Relaxed structures from a DFT study of the Al vacancy at the threading screw (c-type) dislocation in AlN (P63mc)

They can include metastable forms and reference structures, such as a clean host or a free molecule. Learned potentials proposed many of the starting structures, and made any amorphous part.

The defect in the dipole's cell (Al335N336, charge -1), relaxed in r2SCAN:
671
Lattice="17.0646 -18.8737 2.4891 20.2065 18.8737 -2.4891 0 0 9.9566" pbc="T T T"
N 26.639 11.677 -1.415
N 17.37 11.679 -1.315
N 15.83 14.337 -1.281
N 20.45 11.697 -1.193
N 23.547 11.689 -1.229
N 18.893 14.417 -1.077
Al 14.232 9.896 -1.013
N 21.994 14.405 -1.037
Al 26.671 9.871 -0.874
Al 15.806 7.226 -0.818
Al 25.132 7.17 -0.752
Al 17.351 9.893 -0.756
Al 15.792 12.561 -0.805
N 20.445 17.118 -0.785
Al 23.563 9.881 -0.688
Al 25.112 12.574 -0.671
Al 17.359 4.505 -0.556
Al 18.907 7.193 -0.644
Al 22.018 7.185 -0.622
Al 20.452 9.891 -0.647
Al 18.886 12.598 -0.608
Al 21.999 12.586 -0.565
Al 20.471 4.494 -0.471
Al 23.598 4.481 -0.531
Al 17.312 15.306 -0.496
Al 20.434 15.287 -0.378
Al 18.924 1.808 -0.236
Al 22.052 1.8 -0.237
N 31.133 1.872 -0.052
N 4.907 4.507 -0.104
Al 1.775 0.885 0.097
Al 4.882 0.883 0.096
Al 35.913 0.88 0.149
N 7.976 4.613 0.1
Al 14.131 -0.922 0.199
Al 26.745 -0.83 0.152
N 9.33 2.071 0.173
N 32.822 4.515 0.203
Al 7.93 0.929 0.254
Al 32.68 0.9 0.27
N 9.598 7.205 0.404
Al 15.776 -3.578 0.492
Al 25.123 -3.563 0.518
Al 6.447 3.596 0.484
N 11.157 9.889 0.547
N 11.066 -4.499 0.602
N 11.158 4.5 0.592
N 29.828 -4.488 0.676
Al 11.063 1.499 0.671
N 29.708 4.482 0.671
Al 12.669 -3.527 0.823
Al 7.978 6.349 0.809
N 12.711 7.201 0.765
Al 26.646 -6.28 0.885
Al 28.24 -3.566 0.915
Al 31.304 3.514 0.894
Al 9.446 3.769 0.885
N 28.19 7.179 0.872
N 14.263 9.893 0.889
N 12.876 1.959 1.041
N 26.634 9.87 1.025
N 7.971 -4.489 1.06
N 26.66 4.43 1.104
N 14.287 4.552 1.1
N 15.823 7.209 1.083
N 25.101 7.164 1.145
N 17.366 9.899 1.146
N 15.815 12.593 1.096
Al 11.129 -6.286 1.179
N 9.552 -1.743 1.226
Al 11.119 6.303 1.17
N 23.548 9.887 1.213
N 25.088 12.592 1.232
Al 9.571 -8.996 1.317
Al 29.751 -6.266 1.276
N 31.64 -1.902 1.295
N 28.321 1.569 1.295
N 17.357 4.472 1.344
Al 29.776 6.256 1.275
N 18.91 7.181 1.257
N 22.007 7.176 1.28
Al 12.676 8.998 1.323
N 20.455 9.894 1.255
N 18.904 12.611 1.294
N 21.996 12.601 1.336
N 4.892 -4.478 1.353
N 20.46 4.468 1.432
N 23.571 4.455 1.373
N 17.348 15.322 1.406
Al 9.559 -3.624 1.516
N 6.418 -1.776 1.534
Al 28.221 8.966 1.463
Al 14.23 11.687 1.487
N 20.443 15.309 1.524
Al 8.011 -6.306 1.554
N 15.781 1.749 1.578
N 25.136 1.733 1.552
Al 28.245 3.5 1.554
Al 12.708 3.681 1.56
Al 14.241 6.345 1.579
Al 26.682 6.251 1.623
Al 15.791 9.008 1.63
Al 31.343 -3.586 1.717
N 3.338 -1.768 1.676
N 34.432 -1.71 1.659
N 18.899 1.766 1.665
N 22.02 1.759 1.665
Al 25.111 8.964 1.715
Al 26.648 11.643 1.667
Al 17.342 6.297 1.816
Al 18.896 8.99 1.807
Al 22.004 8.983 1.837
Al 17.337 11.693 1.767
Al 23.55 11.677 1.847
Al 15.769 14.387 1.778
Al 6.458 -3.612 1.921
Al 15.782 3.608 1.915
Al 25.145 3.573 1.945
Al 20.455 6.289 1.911
Al 23.569 6.276 1.854
Al 20.44 11.69 1.882
N 26.756 -1.043 2.05
N 17.318 -0.93 1.987
N 20.452 -0.926 1.972
N 23.589 -0.94 2.001
N 1.786 0.93 1.998
N 4.892 0.93 2.002
N 35.935 0.947 2.045
Al 18.87 14.395 1.994
Al 21.988 14.38 2.038
Al 3.343 -3.6 2.083
N 14.106 -0.974 2.119
N 7.939 0.94 2.12
Al 18.898 3.599 2.071
Al 22.018 3.591 2.078
Al 7.869 -0.886 2.23
Al 10.66 -0.719 2.204
Al 26.629 0.819 2.211
Al 14.146 0.947 2.186
N 32.716 1.017 2.196
N 18.859 -14.376 2.335
N 18.882 -3.609 2.254
N 22.002 -3.614 2.264
Al 4.878 -0.911 2.343
Al 32.801 -0.908 2.316
Al 29.423 0.432 2.306
Al 17.331 0.911 2.332
Al 23.574 0.902 2.341
Al 20.426 17.074 2.296
N 15.734 -14.374 2.424
N 20.434 -6.292 2.435
N 15.759 -3.616 2.387
N 25.116 -3.632 2.413
Al 1.784 -0.906 2.385
Al 35.952 -0.895 2.397
Al 20.456 0.909 2.359
N 10.967 0.997 2.43
N 6.468 3.621 2.391
N 17.312 -11.686 2.514
N 20.423 -11.678 2.486
N 18.874 -8.987 2.519
N 17.322 -6.296 2.49
N 23.55 -6.3 2.532
N 23.521 -11.646 2.606
N 15.766 -8.998 2.631
N 21.982 -8.976 2.552
N 14.198 -11.673 2.69
N 25.102 -8.994 2.733
N 14.209 -6.336 2.69
N 12.639 -3.679 2.728
Al 15.752 -1.766 2.726
Al 18.888 -1.779 2.657
Al 22.013 -1.783 2.664
Al 3.339 1.783 2.681
N 9.551 3.695 2.745
N 8.023 6.324 2.71
N 26.659 -6.331 2.775
N 28.222 -3.694 2.801
Al 25.154 -1.792 2.754
Al 6.425 1.785 2.779
Al 34.367 1.784 2.788
N 31.283 3.69 2.8
Al 17.302 -15.298 2.878
Al 20.41 -15.296 2.859
N 12.64 -8.991 2.885
Al 20.441 -4.474 2.906
Al 14.191 -15.304 3.039
Al 18.871 -12.598 3.034
N 11.071 -11.682 2.991
Al 17.335 -4.476 2.963
Al 23.547 -4.479 2.992
N 29.85 -1.121 3.022
Al 4.901 4.485 2.971
Al 15.767 -12.599 3.134
Al 21.967 -12.586 3.081
Al 17.332 -9.898 3.144
Al 20.427 -9.885 3.107
Al 18.885 -7.181 3.068
Al 21.982 -7.173 3.095
N 11.082 -6.301 3.08
Al 9.49 1.849 3.051
N 11.16 6.277 3.071
Al 23.517 -9.868 3.222
N 9.531 -8.992 3.216
Al 15.792 -7.203 3.192
N 29.786 -6.295 3.179
Al 14.245 -4.536 3.175
Al 26.632 -4.522 3.245
Al 7.974 4.522 3.23
Al 32.884 4.535 3.248
N 29.731 6.292 3.176
N 12.712 8.971 3.224
Al 14.228 -9.891 3.324
Al 25.081 -7.193 3.269
Al 12.727 -1.956 3.313
Al 28.289 -1.911 3.271
Al 12.665 -12.59 3.374
N 9.418 -3.727 3.385
Al 31.344 1.96 3.38
N 28.062 3.691 3.42
N 28.189 8.983 3.364
N 14.264 11.672 3.385
Al 26.636 -9.876 3.476
Al 12.677 -7.203 3.476
N 7.952 -6.333 3.454
N 12.677 3.527 3.459
N 14.254 6.275 3.474
N 26.613 6.31 3.528
Al 9.566 7.192 3.475
N 15.811 8.979 3.528
Al 11.119 -9.904 3.621
Al 28.192 -7.187 3.586
N 31.335 -3.57 3.612
N 25.081 8.985 3.617
Al 11.125 9.886 3.627
N 26.63 11.667 3.569
Al 11.099 -4.513 3.668
Al 11.076 4.497 3.688
Al 29.735 4.487 3.728
N 17.353 6.271 3.715
N 18.903 8.982 3.708
N 21.995 8.983 3.739
N 17.354 11.694 3.666
N 23.541 11.697 3.749
N 15.802 14.409 3.67
Al 9.563 -7.214 3.837
Al 29.754 -4.517 3.779
N 6.42 -3.579 3.831
N 10.958 -1.378 3.798
N 29.611 1.391 3.821
N 15.794 3.565 3.806
N 20.448 6.274 3.812
N 23.539 6.271 3.757
N 20.446 11.698 3.785
N 25.078 3.558 3.855
Al 12.666 7.193 3.854
Al 28.217 7.19 3.942
N 18.886 14.412 3.901
N 21.993 14.408 3.942
N 3.331 -3.572 3.984
N 18.894 3.574 3.97
N 21.989 3.57 3.978
Al 14.229 9.889 3.968
N 7.895 -0.871 4.077
N 26.541 0.809 4.071
N 14.139 0.868 4.102
Al 26.66 9.869 4.108
Al 7.959 -4.599 4.175
Al 9.28 -2.057 4.21
N 4.87 -0.878 4.243
N 32.806 -0.834 4.23
N 17.319 0.878 4.225
N 23.52 0.872 4.238
Al 27.951 2.006 4.22
Al 14.207 4.492 4.153
Al 26.624 4.565 4.223
Al 15.782 7.196 4.159
Al 25.1 7.203 4.228
Al 17.336 9.896 4.221
Al 15.774 12.598 4.161
N 20.439 17.112 4.198
Al 31.101 -1.72 4.279
N 1.782 -0.876 4.287
N 35.947 -0.867 4.295
N 20.434 0.88 4.258
Al 12.486 1.775 4.267
Al 18.89 7.193 4.332
Al 20.444 9.893 4.332
Al 23.552 9.892 4.291
Al 25.109 12.579 4.308
Al 4.89 -4.506 4.43
Al 17.324 4.497 4.419
Al 23.552 4.493 4.448
Al 22.001 7.192 4.356
Al 18.883 12.595 4.373
Al 21.995 12.589 4.415
Al 20.444 4.498 4.507
Al 17.312 15.284 4.502
N 15.812 -1.822 4.622
N 18.898 -1.809 4.556
N 21.998 -1.815 4.562
N 3.373 1.811 4.582
Al 15.721 1.806 4.598
Al 20.431 15.282 4.604
Al 6.42 -1.811 4.67
N 25.106 -1.826 4.653
Al 34.346 -1.79 4.701
N 6.51 1.808 4.681
Al 18.875 1.808 4.734
Al 21.989 1.807 4.748
Al 25.083 1.792 4.668
N 34.446 1.839 4.681
N 17.308 -15.254 4.778
N 20.421 -15.261 4.76
N 20.445 -4.497 4.807
Al 3.331 -1.807 4.762
N 14.189 -15.24 4.934
N 18.876 -12.575 4.934
N 17.336 -4.504 4.863
N 23.56 -4.506 4.894
N 9.691 1.855 4.909
N 4.935 4.499 4.874
N 15.76 -12.569 5.034
N 21.984 -12.571 4.983
N 17.329 -9.893 5.044
N 20.436 -9.882 5.009
N 18.886 -7.192 4.969
N 21.995 -7.188 4.996
Al 20.449 -0.883 5.047
N 23.541 -9.88 5.122
N 15.789 -7.223 5.091
N 14.268 -4.611 5.072
N 26.648 -4.579 5.136
N 12.915 -2.071 5.146
N 28.152 -1.952 5.14
Al 17.356 -0.881 5.059
Al 23.547 -0.887 5.062
Al 1.808 0.887 5.076
Al 4.924 0.88 5.085
Al 35.984 0.892 5.113
N 8.055 4.514 5.121
N 32.906 4.615 5.144
Al 17.294 -17.085 5.186
N 14.21 -9.874 5.223
N 25.102 -7.219 5.17
Al 14.312 -0.927 5.225
Al 26.656 -0.915 5.196
Al 8.12 0.923 5.185
N 31.547 2.056 5.224
N 12.649 -12.533 5.265
Al 18.895 -3.576 5.333
Al 21.997 -3.578 5.345
Al 32.956 0.905 5.286
Al 18.866 -14.394 5.412
N 26.667 -9.893 5.376
N 12.648 -7.203 5.379
N 9.611 7.194 5.374
Al 15.762 -14.392 5.504
N 11.088 -9.889 5.521
N 28.23 -7.212 5.489
Al 20.438 -6.275 5.513
Al 15.796 -3.594 5.454
Al 25.106 -3.587 5.484
Al 6.474 3.58 5.479
N 11.158 9.882 5.527
Al 17.329 -11.696 5.592
Al 20.424 -11.687 5.563
Al 18.884 -8.984 5.596
Al 21.978 -8.976 5.632
Al 17.343 -6.284 5.564
Al 23.54 -6.281 5.609
N 11.087 -4.5 5.567
Al 11.184 -1.497 5.648
N 11.181 4.5 5.582
N 29.725 4.504 5.628
Al 23.511 -11.672 5.694
Al 15.795 -9.001 5.711
N 9.535 -7.201 5.739
N 29.802 -4.532 5.669
Al 29.836 1.413 5.693
Al 14.231 -11.675 5.763
Al 25.079 -8.994 5.813
Al 14.267 -6.347 5.783
Al 28.165 -3.663 5.836
Al 9.579 3.529 5.806
Al 8.018 6.295 5.781
N 12.709 7.191 5.751
N 28.188 7.204 5.844
Al 26.627 -6.318 5.861
Al 12.799 -3.768 5.858
Al 31.433 3.754 5.913
N 14.261 9.89 5.867
Al 12.675 -8.997 5.962
N 9.372 -1.958 6.022
N 28.027 1.924 6.045
N 14.275 4.489 6.036
N 26.642 9.897 6.008
Al 11.118 -11.688 6.074
Al 11.126 -6.302 6.144
N 7.959 -4.552 6.08
N 26.626 4.535 6.128
N 15.815 7.193 6.055
N 25.088 7.202 6.13
N 17.362 9.897 6.12
N 15.815 12.597 6.059
N 12.695 1.744 6.201
Al 11.117 6.286 6.161
Al 29.778 6.289 6.239
N 18.907 7.185 6.234
N 20.452 9.899 6.233
N 23.545 9.902 6.192
N 25.097 12.606 6.208
Al 9.57 -8.998 6.292
Al 29.74 -6.292 6.271
N 4.889 -4.47 6.332
N 31.238 -1.681 6.318
N 17.354 4.479 6.322
N 23.55 4.476 6.348
N 22.001 7.186 6.258
Al 12.678 8.992 6.303
N 18.901 12.614 6.274
N 21.997 12.608 6.315
N 20.455 4.475 6.409
Al 28.227 8.988 6.442
N 17.336 15.327 6.404
Al 9.537 -3.679 6.539
N 15.826 1.778 6.503
Al 12.688 3.624 6.493
Al 14.236 6.305 6.534
Al 14.232 11.687 6.46
N 20.442 15.311 6.503
Al 8.005 -6.344 6.556
Al 31.276 -3.563 6.594
N 34.395 -1.759 6.606
N 6.467 -1.747 6.567
N 18.906 1.773 6.636
N 25.113 1.762 6.564
Al 28.211 3.647 6.585
Al 26.668 6.322 6.631
Al 15.787 8.998 6.604
Al 26.669 11.681 6.646
N 3.35 -1.764 6.664
N 22.009 1.772 6.65
Al 25.11 8.994 6.7
Al 17.334 11.691 6.741
Al 17.342 6.3 6.794
Al 23.563 6.293 6.834
Al 18.894 8.993 6.784
Al 22.003 8.992 6.816
Al 23.555 11.691 6.826
Al 15.761 14.374 6.774
Al 6.463 -3.606 6.901
Al 15.787 3.613 6.893
Al 25.125 3.608 6.922
Al 20.453 6.295 6.89
Al 20.44 11.695 6.861
N 17.351 -0.928 6.966
N 20.446 -0.922 6.95
N 23.53 -0.923 6.963
N 1.813 0.928 6.976
N 4.936 0.932 6.981
N 35.981 0.937 7.015
Al 18.9 3.604 7.047
Al 18.867 14.401 6.98
Al 21.992 14.388 7.018
N 17.326 -17.054 7.085
Al 3.345 -3.597 7.067
N 14.307 -0.938 7.09
N 26.589 -0.895 7.091
N 32.949 0.935 7.148
N 8.144 0.976 7.106
Al 22.013 3.602 7.062
N 18.889 -3.609 7.235
N 21.998 -3.61 7.247
Al 8.099 -0.945 7.171
Al 11.578 0.727 7.177
Al 14.372 0.889 7.2
Al 26.745 0.994 7.199
N 18.879 -14.372 7.314
Al 4.913 -0.909 7.325
Al 32.863 -0.906 7.285
Al 30.013 -0.81 7.331
Al 17.365 0.914 7.307
Al 20.461 0.913 7.338
Al 23.577 0.917 7.318
Al 20.413 17.081 7.269
N 15.766 -14.36 7.404
N 20.439 -6.296 7.415
N 15.778 -3.619 7.361
N 25.111 -3.606 7.392
N 11.282 -0.99 7.402
Al 1.788 -0.907 7.366
Al 35.935 -0.905 7.368
N 6.491 3.619 7.375
N 17.325 -11.68 7.493
N 20.437 -11.681 7.465
N 18.881 -8.988 7.497
N 21.991 -8.985 7.533
N 17.33 -6.299 7.466
N 23.552 -6.3 7.511
N 29.907 0.945 7.517
N 23.546 -11.678 7.591
N 15.776 -8.987 7.611
Al 18.9 -1.779 7.642
Al 21.993 -1.777 7.647
N 14.222 -11.64 7.663
N 25.103 -9.005 7.713
N 14.224 -6.322 7.684
N 28.172 -3.759 7.715
N 12.693 -3.693 7.718
Al 15.819 -1.783 7.748
Al 25.046 -1.755 7.733
Al 3.364 1.782 7.656
Al 6.495 1.768 7.716
N 9.608 3.681 7.712
N 8.038 6.339 7.673
Al 20.43 -15.295 7.838
N 26.646 -6.348 7.762
Al 34.44 1.778 7.81
N 31.345 3.687 7.767
Al 17.325 -15.292 7.858
N 12.645 -8.979 7.863
Al 17.345 -4.482 7.939
Al 20.444 -4.477 7.886
Al 27.862 -1.997 7.943
Al 14.227 -15.283 8.005
Al 18.881 -12.595 8.013
N 11.087 -11.663 7.978
Al 18.89 -7.184 8.047
N 11.085 -6.275 8.046
Al 23.544 -4.476 7.967
Al 12.755 -1.846 8.024
Al 31.423 1.829 8.047
Al 4.913 4.48 7.953
Al 15.78 -12.587 8.109
Al 21.98 -12.595 8.064
Al 17.338 -9.894 8.124
Al 20.433 -9.888 8.087
Al 21.986 -7.178 8.073
N 11.164 6.3 8.062
N 29.746 6.271 8.14
Al 23.526 -9.888 8.202
N 9.536 -8.97 8.194
Al 15.801 -7.197 8.179
N 29.779 -6.293 8.168
Al 26.605 -4.554 8.236
Al 14.271 -4.519 8.203
Al 8.002 4.538 8.16
N 12.713 8.987 8.202
Al 14.238 -9.871 8.304
Al 25.072 -7.207 8.254
Al 9.517 1.957 8.297
Al 32.912 4.513 8.266
N 28.196 8.971 8.343
Al 12.706 -12.533 8.361
Al 12.68 -7.19 8.45
N 9.567 -3.525 8.439
N 12.828 3.726 8.363
N 14.295 6.331 8.435
N 14.268 11.675 8.358
Al 26.638 -9.888 8.454
N 7.991 -6.273 8.451
N 31.36 -3.584 8.486
N 28.263 3.483 8.478
N 26.661 6.251 8.526
Al 9.569 7.203 8.458
N 15.822 8.996 8.504
Al 11.123 -9.884 8.601
Al 28.191 -7.193 8.571
Al 11.147 4.513 8.648
N 25.097 8.969 8.598
Al 11.127 9.9 8.604
Al 11.169 -4.495 8.664
Al 29.75 -4.493 8.732
Al 29.831 4.473 8.73
N 17.368 6.279 8.697
N 23.557 6.263 8.733
N 18.914 8.978 8.686
N 22.003 8.979 8.717
Al 9.58 -7.191 8.828
N 6.447 -3.563 8.793
N 11.286 1.38 8.776
N 15.828 3.579 8.803
N 25.126 3.554 8.813
N 20.463 6.271 8.791
Al 12.683 7.21 8.82
N 18.921 3.573 8.947
Al 28.24 7.172 8.932
N 3.343 -3.57 8.965
N 29.432 -1.407 8.958
N 14.353 0.872 9.048
N 22.022 3.569 8.961
Al 8.036 -4.491 9.134
N 8.101 -0.867 9.087
N 32.765 -0.837 9.13
N 26.835 0.905 9.097
N 4.916 -0.876 9.219
N 17.383 0.88 9.207
N 20.481 0.881 9.237
N 23.615 0.877 9.214
Al 12.966 2.056 9.185
Al 26.737 4.442 9.176
Al 14.288 4.597 9.152
Al 9.749 -1.776 9.253
N 1.784 -0.878 9.264
N 35.917 -0.871 9.263
Al 28.633 1.656 9.254
Al 4.914 -4.492 9.406
Al 31.277 -1.925 9.532
N 18.889 -1.804 9.543
N 22.026 -1.802 9.55
Al 6.516 -1.803 9.586
N 15.744 -1.805 9.65
N 25.17 -1.789 9.629
N 3.336 1.81 9.555
N 6.429 1.824 9.612
Al 15.829 1.811 9.639
Al 25.232 1.795 9.601
N 20.435 -15.26 9.738
Al 3.352 -1.802 9.731
Al 34.303 -1.769 9.718
N 34.326 1.803 9.714
N 17.322 -15.258 9.759
N 17.318 -4.494 9.843
N 20.447 -4.491 9.787
N 28.255 -1.882 9.791
N 14.213 -15.253 9.911
N 18.879 -12.573 9.914
N 18.881 -7.185 9.949
N 23.58 -4.489 9.868
N 12.563 -1.855 9.881
N 15.765 -12.566 10.011
N 21.991 -12.572 9.964
N 17.325 -9.882 10.024
N 20.437 -9.878 9.988
N 22 -7.18 9.974
Al 17.33 -0.879 10.049
Al 20.459 -0.882 10.029
N 23.546 -9.87 10.099
N 15.768 -7.193 10.077
N 14.194 -4.513 10.094
N 26.705 -4.501 10.136
Al 23.59 -0.875 10.059
Al 17.317 -17.092 10.169
N 14.208 -9.87 10.204
N 25.114 -7.194 10.152
N 12.665 -12.548 10.26
N 12.636 -7.194 10.349
Al 18.889 -3.574 10.312
Al 22.006 -3.573 10.323
Al 18.876 -14.393 10.391
N 26.67 -9.882 10.355
Al 15.774 -14.39 10.479
Al 20.428 -11.686 10.542
N 11.09 -9.888 10.499
N 28.235 -7.195 10.468
Al 17.335 -6.275 10.547
Al 20.438 -6.27 10.492
Al 17.33 -11.69 10.571
Al 18.883 -8.98 10.575
Al 21.98 -8.97 10.609
Al 23.545 -6.269 10.59
Al 14.238 -11.673 10.75
Al 23.52 -11.666 10.664
Al 15.786 -8.985 10.691
N 9.539 -7.195 10.726
Al 25.084 -8.979 10.791
Al 14.229 -6.294 10.755
Al 12.674 -8.987 10.94
Al 11.125 -11.691 11.049
N 17.276 -17.066 12.07
